Relaxed surfaces of GdIn17Ga18As36 (P-4m2)

Miller indices refer to the conventional cell with roughly a = 12.4 Å, c = 11.8 Å. A slab's termination, or an adsorbate's site, needn't be the most stable one. Unless it was free, the lattice is the bulk crystal's, which may come from another functional.

A (100) slab (36 As, 18 Ga, 1 Gd and 17 In atoms, net moment 7 μB), relaxed in r2SCAN+rVV10 with the first 24 atoms held:
72
Lattice="11.8671 0 0 0 12.4111 0 0 0 25.7557" pbc="T T F"
As 4.346 0 11.82
As 10.139 0 11.754
Ga 3.023 2.101 11.805
Ga 8.844 2.09 11.794
As 10.263 4.126 11.831
As 4.365 4.167 11.806
Ga 2.962 6.206 11.825
Ga 8.914 6.206 11.832
As 4.365 8.244 11.806
As 10.263 8.285 11.831
Ga 3.023 10.31 11.805
Ga 8.844 10.321 11.794
Gd 0 0 13.896
In 5.934 0 13.896
As 1.728 2.142 13.896
As 7.521 2.076 13.896
In 0.015 4.125 13.896
In 5.934 4.147 13.896
As 1.595 6.206 13.896
As 7.546 6.206 13.896
In 0.015 8.286 13.896
In 5.934 8.264 13.896
As 1.728 10.269 13.896
As 7.521 10.336 13.896
As 4.433 0 7.408
As 10.383 0 7.392
As 4.416 4.142 7.399
As 10.405 4.13 7.406
As 4.416 8.269 7.399
As 10.405 8.281 7.406
Ga 3.337 2.066 8.172
Ga 9.288 2.07 8.158
Ga 3.323 6.206 8.165
Ga 9.316 6.206 8.156
Ga 3.337 10.345 8.172
Ga 9.288 10.341 8.158
In 5.873 0 9.648
In 5.873 4.169 9.622
In 5.873 8.242 9.622
In 11.78 0 9.659
In 11.806 4.13 9.668
In 11.806 8.281 9.668
As 1.547 2.061 9.821
As 7.456 2.09 9.763
As 1.538 6.206 9.814
As 7.518 6.206 9.789
As 7.456 10.321 9.763
As 1.547 10.35 9.821
As 4.317 0 15.986
Ga 2.972 2.096 16.038
Ga 8.815 2.079 16.048
As 10.236 4.125 15.971
As 4.33 4.166 15.996
Ga 2.913 6.206 16.013
Ga 8.87 6.206 16.007
As 4.33 8.245 15.996
As 10.236 8.286 15.971
Ga 2.972 10.315 16.038
Ga 8.815 10.333 16.048
As 10.17 0 16.108
In 0.393 0 17.641
In 6.329 0 17.61
In 0.395 4.133 17.582
In 6.337 4.169 17.621
In 6.337 8.242 17.621
In 0.395 8.278 17.582
As 1.815 2.077 18.217
As 7.706 2.086 18.246
As 1.793 6.206 18.205
As 7.793 6.206 18.224
As 1.815 10.334 18.217
As 7.706 10.325 18.246
